Relaxed crystal structures

GaN (P63mc), relaxed in r2SCANh:
{"group": "P6_3mc", "cell": {"a": 3.176, "c": 5.168}, "sites": [["Ga", "2b", "1/3", "2/3", 0], ["N", "2b", "1/3", "2/3", 0.377]]}

Ba3Ga3N5 (C2/c), relaxed in r2SCAN:
{"group": "C2/c", "cell": {"a": 16.783, "b": 8.333, "c": 11.651, "beta": 109.81}, "sites": [["Ba", "4e", 0, 0.1554, 0.25], ["Ba", "4e", 0, 0.6617, 0.25], ["Ba", "8f", 0.189, 0.4096, 0.3841], ["Ba", "8f", 0.206, 0.1248, 0.8374], ["Ga", "8f", 0.0793, 0.0675, 0.9984], ["Ga", "8f", 0.0796, 0.4355, 0.0568], ["Ga", "8f", 0.0977, 0.245, 0.5497], ["N", "8f", 0.0302, 0.3987, 0.4211], ["N", "8f", 0.0446, 0.0743, 0.617], ["N", "8f", 0.137, 0.2682, 0.0031], ["N", "8f", 0.1514, 0.1033, 0.4612], ["N", "8f", 0.1564, 0.4079, 0.6735]]}

Ga27As25N2 (P1), relaxed in r2SCAN:
{"group": "P1", "cell": {"a": 6.831, "b": 13.075, "c": 14.208, "alpha": 67.94, "beta": 85.39, "gamma": 84.93}, "sites": [["Ga", "1a", 0.021, 0.018, 0.971], ["Ga", "1a", 0.0209, 0.1591, 0.4113], ["Ga", "1a", 0.0553, 0.0814, 0.7212], ["Ga", "1a", 0.1182, 0.2228, 0.117], ["Ga", "1a", 0.1514, 0.2677, 0.8204], ["Ga", "1a", 0.1845, 0.3711, 0.5192], ["Ga", "1a", 0.2203, 0.4453, 0.222], ["Ga", "1a", 0.2567, 0.5197, 0.9224], ["Ga", "1a", 0.2934, 0.5893, 0.6317], ["Ga", "1a", 0.3423, 0.6642, 0.3321], ["Ga", "1a", 0.3688, 0.7427, 0.0333], ["Ga", "1a", 0.4084, 0.8205, 0.7362], ["Ga", "1a", 0.4406, 0.8942, 0.4406], ["Ga", "1a", 0.489, 0.9708, 0.1415], ["Ga", "1a", 0.4664, 0.0517, 0.8432], ["Ga", "1a", 0.5786, 0.1293, 0.5332], ["Ga", "1a", 0.6078, 0.1899, 0.2849], ["Ga", "1a", 0.6282, 0.2586, 0.9708], ["Ga", "1a", 0.6666, 0.3332, 0.6697], ["Ga", "1a", 0.7077, 0.3802, 0.3757], ["Ga", "1a", 0.7423, 0.4824, 0.0744], ["Ga", "1a", 0.784, 0.5529, 0.7775], ["Ga", "1a", 0.8118, 0.6297, 0.4782], ["Ga", "1a", 0.8514, 0.706, 0.1831], ["Ga", "1a", 0.8848, 0.785, 0.8848], ["Ga", "1a", 0.9255, 0.8571, 0.5879], ["Ga", "1a", 0.9657, 0.9281, 0.2884], ["As", "1a", 0.0285, 0.8139, 0.0221], ["As", "1a", 0.0659, 0.8882, 0.729], ["As", "1a", 0.0932, 0.9637, 0.4282], ["As", "1a", 0.141, 0.0331, 0.1261], ["As", "1a", 0.2116, 0.1765, 0.5482], ["As", "1a", 0.2483, 0.2479, 0.2625], ["As", "1a", 0.2829, 0.3207, 0.9535], ["As", "1a", 0.3198, 0.3912, 0.6635], ["As", "1a", 0.3702, 0.4666, 0.3621], ["As", "1a", 0.397, 0.5462, 0.0633], ["As", "1a", 0.4398, 0.6224, 0.7662], ["As", "1a", 0.4677, 0.6958, 0.4725], ["As", "1a", 0.5096, 0.7728, 0.1731], ["As", "1a", 0.5368, 0.8528, 0.8755], ["As", "1a", 0.5847, 0.9274, 0.576], ["As", "1a", 0.6237, 0.9988, 0.2851], ["As", "1a", 0.6585, 0.0702, 0.9776], ["As", "1a", 0.6942, 0.1406, 0.6915], ["As", "1a", 0.7686, 0.2849, 0.1144], ["As", "1a", 0.8133, 0.3543, 0.8116], ["As", "1a", 0.8386, 0.4315, 0.5084], ["As", "1a", 0.8755, 0.5058, 0.2171], ["As", "1a", 0.9133, 0.5877, 0.9154], ["As", "1a", 0.9526, 0.659, 0.6184], ["As", "1a", 0.9963, 0.7308, 0.3221], ["N", "1a", 0.7298, 0.2147, 0.4008], ["N", "1a", 0.174, 0.1041, 0.8391]]}
